Relaxed structures from a DFT study of interstitial H at the coincidence interface of Si-terminated CoSi2(111) with two sheets of graphene

They can include metastable forms and reference structures, such as a clean host or a free molecule. Learned potentials proposed many of the starting structures, and made any amorphous part.

A slab (C84Co36HSi72), relaxed in r2SCAN+rVV10 with the first 69 atoms held:
193
Lattice="5.6295 9.7506 0 -11.259 0 0 0 0 30.24" pbc="T T F"
C -9.938 0.454 9.83
C -2.432 0.453 9.834
C -4.844 0.918 9.834
C -1.091 0.918 9.83
C -7.257 1.382 9.833
C -3.504 1.382 9.837
C -9.669 1.847 9.827
C -5.916 1.847 9.832
C -8.33 2.31 9.832
C -0.823 2.311 9.827
C -3.235 2.775 9.834
C 0.517 2.775 9.83
C -5.648 3.239 9.827
C -1.894 3.239 9.832
C -8.061 3.704 9.834
C -4.308 3.704 9.83
C -6.72 4.168 9.83
C 0.786 4.169 9.834
C -1.627 4.632 9.833
C 2.126 4.632 9.837
C -4.04 5.097 9.827
C -0.287 5.098 9.832
C -6.452 5.561 9.827
C -2.7 5.56 9.832
C -5.112 6.025 9.83
C 2.394 6.025 9.834
C -0.019 6.489 9.827
C 3.735 6.489 9.832
C -2.432 6.954 9.834
C 1.321 6.954 9.83
C -4.844 7.419 9.834
C -1.091 7.419 9.83
C -3.504 7.883 9.837
C 4.002 7.883 9.833
C -5.916 8.348 9.832
C 1.59 8.347 9.827
C -0.823 8.812 9.827
C 2.929 8.811 9.832
C -3.236 9.276 9.834
C 0.517 9.275 9.83
C -1.895 9.74 9.832
C 5.611 9.74 9.827
Si -9.134 0.296 13.237
Si -5.378 0.299 13.237
Si -1.629 0.3 13.237
Si -3.504 3.547 13.237
Si 0.252 3.55 13.237
Si -7.258 3.551 13.237
Si -5.378 6.8 13.237
Si -1.629 6.801 13.237
Si 2.125 6.797 13.237
Co -9.133 2.464 13.892
Co -5.382 2.466 13.892
Co -1.626 2.467 13.892
Co -7.255 5.717 13.892
Co -3.503 5.714 13.892
Co 0.248 5.716 13.892
Co -5.382 8.966 13.892
Co -1.626 8.968 13.892
Co 2.126 8.964 13.892
Si -7.257 1.382 14.658
Si -3.504 1.382 14.655
Si 0.249 1.382 14.657
Si -5.38 4.632 14.657
Si -1.627 4.632 14.658
Si 2.126 4.632 14.655
Si -3.504 7.883 14.655
Si 0.249 7.883 14.657
Si 4.002 7.883 14.658
C -6.333 0.4 6.457
C -2.58 0.4 6.458
C -8.745 0.865 6.457
C -4.993 0.865 6.458
C -7.405 1.329 6.458
C 0.101 1.329 6.457
C -9.818 1.793 6.457
C -2.312 1.793 6.457
C -4.724 2.258 6.457
C -0.972 2.258 6.457
C -7.137 2.722 6.458
C -3.384 2.722 6.458
C -5.797 3.186 6.457
C 1.709 3.186 6.457
C -8.209 3.651 6.458
C -0.703 3.651 6.458
C -3.116 4.115 6.458
C 0.637 4.115 6.458
C -5.529 4.579 6.457
C -1.776 4.579 6.458
C -7.941 5.044 6.458
C -4.188 5.043 6.458
C -6.601 5.508 6.458
C 0.905 5.508 6.458
C -1.507 5.972 6.458
C 2.245 5.972 6.458
C -3.92 6.436 6.457
C -0.167 6.436 6.458
C -6.333 6.901 6.457
C -2.58 6.901 6.458
C -4.993 7.365 6.458
C 2.514 7.365 6.458
C 0.101 7.829 6.457
C 3.854 7.829 6.458
C -2.312 8.294 6.457
C 1.441 8.294 6.457
C -4.724 8.758 6.457
C -0.972 8.758 6.457
C -3.384 9.222 6.458
C 4.122 9.222 6.457
C 1.709 9.687 6.457
C 5.462 9.687 6.457
Si -9.134 2.463 16.177
Si -5.381 2.464 16.179
Si -1.63 2.464 16.178
Si -7.256 5.715 16.178
Si -3.504 5.714 16.181
Si 0.247 5.715 16.178
Si -5.382 8.963 16.179
Si -1.628 8.963 16.179
Si 2.124 8.964 16.18
Co 0.248 1.38 16.95
Co 2.126 4.632 16.948
Co -7.256 1.38 16.95
Co -3.504 1.382 16.954
Co -5.379 4.632 16.955
Co -1.628 4.631 16.953
Co -3.504 7.88 16.953
Co 0.247 7.881 16.956
Co 4.003 7.881 16.956
Si -9.133 0.297 17.685
Si -5.381 0.298 17.69
Si -1.628 0.298 17.687
Si -7.257 3.547 17.685
Si -3.503 3.548 17.698
Si 0.25 3.547 17.681
Si -5.38 6.798 17.697
Si -1.629 6.797 17.698
Si 2.125 6.798 17.686
Si -7.269 1.369 19.249
Si 2.116 4.619 19.249
Si -3.517 1.377 19.259
Si 0.238 1.368 19.25
Si -5.39 4.62 19.258
Si -1.641 4.621 19.252
Si -3.515 7.867 19.256
Si 0.23 7.867 19.26
Si 3.995 7.866 19.26
Co -9.144 0.284 19.983
Co -5.396 0.288 19.99
Co -1.639 0.287 19.986
Co -7.267 3.536 19.982
Co -3.515 3.546 20.003
Co 0.238 3.536 19.977
Co -5.384 6.782 20.002
Co -1.648 6.781 20.003
Co 2.112 6.785 19.985
Si -9.143 2.452 20.751
Si -5.393 2.455 20.767
Si -1.637 2.455 20.764
Si -7.268 5.702 20.763
Si -3.518 5.705 20.806
Si 0.237 5.701 20.764
Si -5.39 8.954 20.764
Si -1.64 8.954 20.767
Si 2.113 8.954 20.759
Si -9.148 0.291 22.28
Si -5.398 0.288 22.293
Si -1.64 0.292 22.287
Si -7.275 3.534 22.28
Si -3.512 3.537 22.293
Si 0.258 3.523 22.265
Si -5.38 6.778 22.305
Si -1.639 6.781 22.293
Si 2.107 6.783 22.286
Co -9.141 2.448 23.035
Co -7.274 5.706 23.046
Co -5.399 8.952 23.047
Co 2.112 8.952 23.04
Co -5.388 2.457 23.055
Co -1.637 2.463 23.051
Co 0.227 5.692 23.05
Co -1.643 8.944 23.055
Co -3.516 5.7 23.157
Si -7.272 1.368 23.71
Si -3.511 1.363 23.695
Si 0.239 1.369 23.706
Si -5.438 4.606 23.696
Si -1.602 4.595 23.714
Si 2.112 4.614 23.704
Si -3.528 7.912 23.697
Si 0.243 7.866 23.696
Si 3.979 7.873 23.701
H -2.895 5.34 24.578

A slab (C84Co36HSi72), relaxed in r2SCAN+rVV10 with the first 69 atoms held:
193
Lattice="5.6295 9.7506 0 -11.259 0 0 0 0 30.24" pbc="T T F"
C -9.938 0.454 9.83
C -2.432 0.453 9.834
C -4.844 0.918 9.834
C -1.091 0.918 9.83
C -7.257 1.382 9.833
C -3.504 1.382 9.837
C -9.669 1.847 9.827
C -5.916 1.847 9.832
C -8.33 2.31 9.832
C -0.823 2.311 9.827
C -3.235 2.775 9.834
C 0.517 2.775 9.83
C -5.648 3.239 9.827
C -1.894 3.239 9.832
C -8.061 3.704 9.834
C -4.308 3.704 9.83
C -6.72 4.168 9.83
C 0.786 4.169 9.834
C -1.627 4.632 9.833
C 2.126 4.632 9.837
C -4.04 5.097 9.827
C -0.287 5.098 9.832
C -6.452 5.561 9.827
C -2.7 5.56 9.832
C -5.112 6.025 9.83
C 2.394 6.025 9.834
C -0.019 6.489 9.827
C 3.735 6.489 9.832
C -2.432 6.954 9.834
C 1.321 6.954 9.83
C -4.844 7.419 9.834
C -1.091 7.419 9.83
C -3.504 7.883 9.837
C 4.002 7.883 9.833
C -5.916 8.348 9.832
C 1.59 8.347 9.827
C -0.823 8.812 9.827
C 2.929 8.811 9.832
C -3.236 9.276 9.834
C 0.517 9.275 9.83
C -1.895 9.74 9.832
C 5.611 9.74 9.827
Si -9.134 0.296 13.237
Si -5.378 0.299 13.237
Si -1.629 0.3 13.237
Si -3.504 3.547 13.237
Si 0.252 3.55 13.237
Si -7.258 3.551 13.237
Si -5.378 6.8 13.237
Si -1.629 6.801 13.237
Si 2.125 6.797 13.237
Co -9.133 2.464 13.892
Co -5.382 2.466 13.892
Co -1.626 2.467 13.892
Co -7.255 5.717 13.892
Co -3.503 5.714 13.892
Co 0.248 5.716 13.892
Co -5.382 8.966 13.892
Co -1.626 8.968 13.892
Co 2.126 8.964 13.892
Si -7.257 1.382 14.658
Si -3.504 1.382 14.655
Si 0.249 1.382 14.657
Si -5.38 4.632 14.657
Si -1.627 4.632 14.658
Si 2.126 4.632 14.655
Si -3.504 7.883 14.655
Si 0.249 7.883 14.657
Si 4.002 7.883 14.658
C -6.157 0.382 6.458
C -2.404 0.382 6.458
C -8.57 0.847 6.458
C -4.817 0.847 6.458
C -7.23 1.311 6.458
C 0.276 1.311 6.457
C -9.642 1.775 6.458
C -2.136 1.775 6.458
C -4.549 2.24 6.458
C -0.796 2.24 6.458
C -6.962 2.704 6.458
C -3.209 2.704 6.458
C -9.374 3.168 6.458
C -5.621 3.168 6.458
C -8.034 3.633 6.458
C -0.528 3.633 6.458
C -2.94 4.097 6.458
C 0.812 4.097 6.458
C -5.353 4.561 6.457
C -1.6 4.561 6.458
C -7.766 5.026 6.458
C -4.013 5.026 6.458
C -6.426 5.49 6.458
C 1.081 5.49 6.458
C -1.332 5.954 6.458
C 2.421 5.954 6.458
C -3.745 6.418 6.458
C 0.008 6.418 6.458
C -6.157 6.883 6.458
C -2.404 6.883 6.458
C -4.817 7.347 6.458
C 2.689 7.347 6.458
C 0.276 7.811 6.457
C 4.029 7.811 6.458
C -2.136 8.276 6.458
C 1.617 8.276 6.458
C -4.549 8.74 6.458
C -0.796 8.74 6.458
C -3.209 9.204 6.458
C 4.298 9.204 6.458
C -5.621 9.669 6.458
C 1.885 9.669 6.458
Si -9.134 2.463 16.177
Si -5.381 2.464 16.179
Si -1.63 2.464 16.179
Si -7.256 5.715 16.178
Si -3.505 5.713 16.181
Si 0.247 5.715 16.178
Si -5.382 8.962 16.179
Si -1.628 8.963 16.179
Si 2.124 8.964 16.18
Co 2.126 4.632 16.948
Co -7.256 1.38 16.951
Co -3.504 1.381 16.954
Co 0.248 1.38 16.95
Co -5.38 4.631 16.955
Co -1.628 4.631 16.953
Co -3.504 7.88 16.953
Co 0.247 7.881 16.956
Co 4.002 7.881 16.956
Si -9.133 0.297 17.685
Si -5.381 0.298 17.69
Si -1.628 0.298 17.687
Si -7.257 3.547 17.685
Si -3.504 3.548 17.698
Si 0.25 3.547 17.681
Si -5.381 6.798 17.697
Si -1.629 6.796 17.698
Si 2.125 6.798 17.686
Si -7.269 1.369 19.25
Si 2.115 4.619 19.249
Si -3.517 1.376 19.259
Si 0.238 1.367 19.251
Si -5.39 4.62 19.258
Si -1.641 4.62 19.252
Si -3.515 7.867 19.256
Si 0.23 7.867 19.26
Si 3.995 7.866 19.26
Co -9.144 0.283 19.983
Co -5.396 0.287 19.99
Co -1.639 0.287 19.986
Co -7.267 3.535 19.982
Co -3.515 3.545 20.003
Co 0.238 3.535 19.977
Co -5.384 6.781 20.002
Co -1.648 6.78 20.003
Co 2.112 6.785 19.985
Si -9.143 2.452 20.751
Si -5.393 2.454 20.767
Si -1.637 2.454 20.764
Si -7.268 5.702 20.763
Si -3.518 5.704 20.806
Si 0.237 5.7 20.764
Si -5.391 8.953 20.764
Si -1.64 8.953 20.767
Si 2.113 8.953 20.759
Si -9.148 0.29 22.28
Si -5.398 0.287 22.293
Si -1.64 0.291 22.287
Si -7.275 3.534 22.28
Si -3.513 3.536 22.293
Si 0.258 3.523 22.265
Si -5.38 6.778 22.305
Si -1.639 6.781 22.293
Si 2.107 6.782 22.286
Co -9.142 2.448 23.035
Co -7.274 5.705 23.046
Co -5.399 8.952 23.047
Co 2.112 8.951 23.04
Co -5.389 2.456 23.055
Co -1.637 2.463 23.051
Co 0.227 5.692 23.051
Co -1.643 8.943 23.055
Co -3.516 5.7 23.157
Si -7.273 1.368 23.711
Si -3.512 1.362 23.695
Si 0.239 1.369 23.706
Si -5.438 4.605 23.696
Si -1.602 4.595 23.714
Si 2.112 4.613 23.705
Si -3.528 7.911 23.697
Si 0.243 7.865 23.696
Si 3.979 7.873 23.702
H -2.897 5.341 24.578

A slab (C84Co36HSi72), relaxed in r2SCAN+rVV10 with the first 69 atoms held:
193
Lattice="5.6295 9.7506 0 -11.259 0 0 0 0 30.24" pbc="T T F"
C -9.938 0.454 9.83
C -2.432 0.453 9.834
C -4.844 0.918 9.834
C -1.091 0.918 9.83
C -7.257 1.382 9.833
C -3.504 1.382 9.837
C -9.669 1.847 9.827
C -5.916 1.847 9.832
C -8.33 2.31 9.832
C -0.823 2.311 9.827
C -3.235 2.775 9.834
C 0.517 2.775 9.83
C -5.648 3.239 9.827
C -1.894 3.239 9.832
C -8.061 3.704 9.834
C -4.308 3.704 9.83
C -6.72 4.168 9.83
C 0.786 4.169 9.834
C -1.627 4.632 9.833
C 2.126 4.632 9.837
C -4.04 5.097 9.827
C -0.287 5.098 9.832
C -6.452 5.561 9.827
C -2.7 5.56 9.832
C -5.112 6.025 9.83
C 2.394 6.025 9.834
C -0.019 6.489 9.827
C 3.735 6.489 9.832
C -2.432 6.954 9.834
C 1.321 6.954 9.83
C -4.844 7.419 9.834
C -1.091 7.419 9.83
C -3.504 7.883 9.837
C 4.002 7.883 9.833
C -5.916 8.348 9.832
C 1.59 8.347 9.827
C -0.823 8.812 9.827
C 2.929 8.811 9.832
C -3.236 9.276 9.834
C 0.517 9.275 9.83
C -1.895 9.74 9.832
C 5.611 9.74 9.827
Si -9.134 0.296 13.237
Si -5.378 0.299 13.237
Si -1.629 0.3 13.237
Si -3.504 3.547 13.237
Si 0.252 3.55 13.237
Si -7.258 3.551 13.237
Si -5.378 6.8 13.237
Si -1.629 6.801 13.237
Si 2.125 6.797 13.237
Co -9.133 2.464 13.892
Co -5.382 2.466 13.892
Co -1.626 2.467 13.892
Co -7.255 5.717 13.892
Co -3.503 5.714 13.892
Co 0.248 5.716 13.892
Co -5.382 8.966 13.892
Co -1.626 8.968 13.892
Co 2.126 8.964 13.892
Si -7.257 1.382 14.658
Si -3.504 1.382 14.655
Si 0.249 1.382 14.657
Si -5.38 4.632 14.657
Si -1.627 4.632 14.658
Si 2.126 4.632 14.655
Si -3.504 7.883 14.655
Si 0.249 7.883 14.657
Si 4.002 7.883 14.658
H -9.637 1.799 4.896
C -9.638 1.799 6.017
C -8.539 0.847 6.353
C -7.225 1.325 6.421
C 0.248 1.323 6.353
C -0.797 2.253 6.419
C -6.956 2.729 6.411
C -9.363 3.226 6.353
C -8.035 3.666 6.419
C -0.525 3.656 6.411
C 0.826 4.125 6.422
C -4.543 8.762 6.411
C -3.193 9.228 6.419
C -5.625 9.697 6.421
C -6.15 0.4 6.486
C -2.404 0.405 6.494
C -4.813 0.869 6.496
C -2.14 1.795 6.48
C -4.547 2.261 6.478
C -3.21 2.726 6.48
C -5.625 3.191 6.452
C -2.937 4.118 6.467
C -5.349 4.587 6.466
C -1.591 4.578 6.453
C -4.008 5.049 6.47
C -7.76 5.058 6.48
C -6.419 5.519 6.48
C 1.089 5.519 6.486
C -1.324 5.976 6.479
C 2.427 5.982 6.494
C -3.738 6.442 6.466
C 0.015 6.442 6.496
C -6.153 6.91 6.478
C -2.395 6.902 6.48
C -4.808 7.378 6.452
C 2.695 7.374 6.506
C 0.284 7.832 6.506
C 4.033 7.836 6.496
C -2.125 8.294 6.48
C 1.621 8.299 6.51
C -0.788 8.76 6.494
C 4.296 9.228 6.485
C 1.886 9.691 6.506
Si -9.134 2.463 16.178
Si -5.382 2.464 16.178
Si -1.628 2.464 16.178
Si -7.258 5.714 16.178
Si -3.505 5.714 16.178
Si 0.248 5.714 16.178
Si -5.382 8.964 16.178
Si -1.628 8.964 16.178
Si 2.125 8.964 16.178
Co -7.257 1.381 16.955
Co -3.504 1.381 16.953
Co 0.249 1.381 16.954
Co -5.381 4.631 16.954
Co -1.628 4.631 16.955
Co 2.125 4.631 16.953
Co -3.504 7.881 16.953
Co 0.249 7.881 16.954
Co 4.002 7.881 16.955
Si -9.134 0.297 17.687
Si -5.381 0.298 17.687
Si -1.628 0.298 17.687
Si -7.257 3.548 17.687
Si -3.504 3.547 17.687
Si 0.249 3.548 17.687
Si -5.38 6.798 17.687
Si -1.628 6.798 17.687
Si 2.125 6.798 17.687
Si -7.27 1.369 19.256
Si -3.517 1.369 19.255
Si 0.236 1.369 19.256
Si -5.394 4.619 19.256
Si -1.641 4.619 19.256
Si 2.112 4.619 19.255
Si -3.517 7.87 19.255
Si 0.236 7.87 19.256
Si 3.989 7.87 19.256
Co -9.147 0.286 19.989
Co -5.394 0.286 19.989
Co -1.641 0.286 19.989
Co -7.27 3.536 19.989
Co -3.517 3.536 19.989
Co 0.236 3.536 19.989
Co -5.394 6.786 19.989
Co -1.641 6.786 19.989
Co 2.112 6.786 19.989
Si -9.146 2.453 20.762
Si -5.393 2.453 20.762
Si -1.64 2.453 20.762
Si -7.269 5.703 20.762
Si -3.516 5.703 20.762
Si 0.236 5.703 20.762
Si -5.393 8.953 20.762
Si -1.64 8.954 20.762
Si 2.113 8.953 20.762
Si -9.147 0.285 22.29
Si -5.394 0.285 22.29
Si -1.641 0.285 22.29
Si -7.271 3.535 22.29
Si -3.518 3.535 22.29
Si 0.235 3.535 22.29
Si -5.394 6.785 22.29
Si -1.641 6.785 22.29
Si 2.112 6.785 22.29
Co -9.147 2.451 23.045
Co -5.394 2.451 23.045
Co -1.641 2.451 23.045
Co -7.271 5.701 23.045
Co -3.518 5.701 23.045
Co 0.235 5.701 23.045
Co -5.395 8.951 23.045
Co -1.641 8.951 23.045
Co 2.112 8.951 23.045
Si -7.271 1.367 23.7
Si -3.518 1.367 23.701
Si 0.235 1.367 23.7
Si -5.395 4.617 23.7
Si -1.642 4.617 23.7
Si 2.111 4.617 23.701
Si -3.518 7.868 23.701
Si 0.235 7.868 23.7
Si 3.988 7.868 23.7

A slab (C84Co36Si72), relaxed in r2SCAN+rVV10 with the first 69 atoms held:
192
Lattice="5.6295 9.7506 0 -11.259 0 0 0 0 30.24" pbc="T T F"
C -9.938 0.454 9.83
C -2.432 0.453 9.834
C -4.844 0.918 9.834
C -1.091 0.918 9.83
C -7.257 1.382 9.833
C -3.504 1.382 9.837
C -9.669 1.847 9.827
C -5.916 1.847 9.832
C -8.33 2.31 9.832
C -0.823 2.311 9.827
C -3.235 2.775 9.834
C 0.517 2.775 9.83
C -5.648 3.239 9.827
C -1.894 3.239 9.832
C -8.061 3.704 9.834
C -4.308 3.704 9.83
C -6.72 4.168 9.83
C 0.786 4.169 9.834
C -1.627 4.632 9.833
C 2.126 4.632 9.837
C -4.04 5.097 9.827
C -0.287 5.098 9.832
C -6.452 5.561 9.827
C -2.7 5.56 9.832
C -5.112 6.025 9.83
C 2.394 6.025 9.834
C -0.019 6.489 9.827
C 3.735 6.489 9.832
C -2.432 6.954 9.834
C 1.321 6.954 9.83
C -4.844 7.419 9.834
C -1.091 7.419 9.83
C -3.504 7.883 9.837
C 4.002 7.883 9.833
C -5.916 8.348 9.832
C 1.59 8.347 9.827
C -0.823 8.812 9.827
C 2.929 8.811 9.832
C -3.236 9.276 9.834
C 0.517 9.275 9.83
C -1.895 9.74 9.832
C 5.611 9.74 9.827
Si -9.134 0.296 13.237
Si -5.378 0.299 13.237
Si -1.629 0.3 13.237
Si -3.504 3.547 13.237
Si 0.252 3.55 13.237
Si -7.258 3.551 13.237
Si -5.378 6.8 13.237
Si -1.629 6.801 13.237
Si 2.125 6.797 13.237
Co -9.133 2.464 13.892
Co -5.382 2.466 13.892
Co -1.626 2.467 13.892
Co -7.255 5.717 13.892
Co -3.503 5.714 13.892
Co 0.248 5.716 13.892
Co -5.382 8.966 13.892
Co -1.626 8.968 13.892
Co 2.126 8.964 13.892
Si -7.257 1.382 14.658
Si -3.504 1.382 14.655
Si 0.249 1.382 14.657
Si -5.38 4.632 14.657
Si -1.627 4.632 14.658
Si 2.126 4.632 14.655
Si -3.504 7.883 14.655
Si 0.249 7.883 14.657
Si 4.002 7.883 14.658
C -6.299 0.407 6.455
C -2.546 0.407 6.455
C -8.711 0.871 6.455
C -4.958 0.871 6.455
C -7.371 1.336 6.455
C 0.135 1.336 6.455
C -9.784 1.8 6.455
C -2.278 1.8 6.455
C -4.69 2.264 6.455
C -0.937 2.264 6.455
C -7.103 2.729 6.455
C -3.35 2.728 6.455
C -5.763 3.193 6.455
C 1.744 3.193 6.455
C -8.175 3.657 6.455
C -0.669 3.657 6.455
C -3.082 4.121 6.455
C 0.671 4.121 6.455
C -5.495 4.586 6.455
C -1.742 4.586 6.455
C -4.154 5.05 6.455
C -7.907 5.05 6.455
C -6.567 5.514 6.455
C 0.939 5.514 6.455
C -1.473 5.979 6.455
C 2.28 5.979 6.455
C -3.886 6.443 6.455
C -0.133 6.443 6.455
C -6.299 6.907 6.455
C -2.546 6.907 6.455
C -4.958 7.372 6.455
C 2.548 7.372 6.455
C 0.135 7.836 6.455
C 3.888 7.836 6.455
C -2.278 8.3 6.455
C 1.475 8.3 6.455
C -4.69 8.765 6.455
C -0.937 8.764 6.455
C -3.35 9.229 6.455
C 4.156 9.229 6.455
C 1.744 9.693 6.455
C 5.496 9.693 6.455
Si -9.135 2.463 16.178
Si -5.382 2.464 16.178
Si -1.628 2.464 16.178
Si -7.258 5.714 16.178
Si -3.505 5.714 16.178
Si 0.248 5.714 16.178
Si -5.382 8.964 16.178
Si -1.628 8.964 16.178
Si 2.124 8.964 16.178
Co -7.257 1.381 16.955
Co -3.504 1.381 16.953
Co 0.249 1.381 16.954
Co -5.381 4.631 16.954
Co -1.628 4.631 16.955
Co 2.125 4.631 16.953
Co -3.504 7.881 16.953
Co 0.249 7.881 16.954
Co 4.002 7.881 16.955
Si -9.134 0.297 17.687
Si -5.381 0.298 17.687
Si -1.628 0.298 17.687
Si -7.258 3.548 17.687
Si -3.504 3.547 17.687
Si 0.249 3.548 17.687
Si -5.381 6.798 17.687
Si -1.628 6.798 17.687
Si 2.125 6.798 17.687
Si -7.27 1.369 19.256
Si -3.517 1.369 19.255
Si 0.236 1.369 19.256
Si -5.394 4.619 19.256
Si -1.641 4.619 19.256
Si 2.112 4.619 19.255
Si -3.517 7.87 19.255
Si 0.236 7.87 19.256
Si 3.989 7.87 19.256
Co -9.147 0.286 19.988
Co -5.394 0.286 19.988
Co -1.641 0.286 19.988
Co -7.271 3.536 19.988
Co -3.518 3.536 19.988
Co 0.236 3.536 19.988
Co -5.394 6.786 19.988
Co -1.641 6.786 19.988
Co 2.112 6.786 19.988
Si -9.146 2.453 20.762
Si -5.393 2.453 20.762
Si -1.64 2.453 20.762
Si -7.27 5.703 20.762
Si -3.517 5.703 20.762
Si 0.236 5.703 20.762
Si -5.393 8.954 20.762
Si -1.64 8.954 20.762
Si 2.113 8.953 20.762
Si -9.147 0.285 22.29
Si -5.394 0.285 22.29
Si -1.641 0.285 22.29
Si -7.271 3.535 22.29
Si -3.518 3.535 22.29
Si 0.235 3.535 22.29
Si -5.394 6.785 22.29
Si -1.641 6.785 22.29
Si 2.112 6.785 22.29
Co -9.148 2.451 23.045
Co -5.395 2.451 23.045
Co -1.642 2.451 23.045
Co -7.271 5.701 23.045
Co -3.518 5.701 23.045
Co 0.235 5.701 23.045
Co -5.395 8.951 23.045
Co -1.642 8.951 23.045
Co 2.111 8.951 23.045
Si -7.272 1.367 23.7
Si -3.519 1.367 23.701
Si 0.234 1.367 23.7
Si -5.395 4.617 23.7
Si -1.642 4.618 23.7
Si 2.111 4.618 23.701
Si -3.519 7.868 23.701
Si 0.234 7.868 23.7
Si 3.987 7.868 23.7
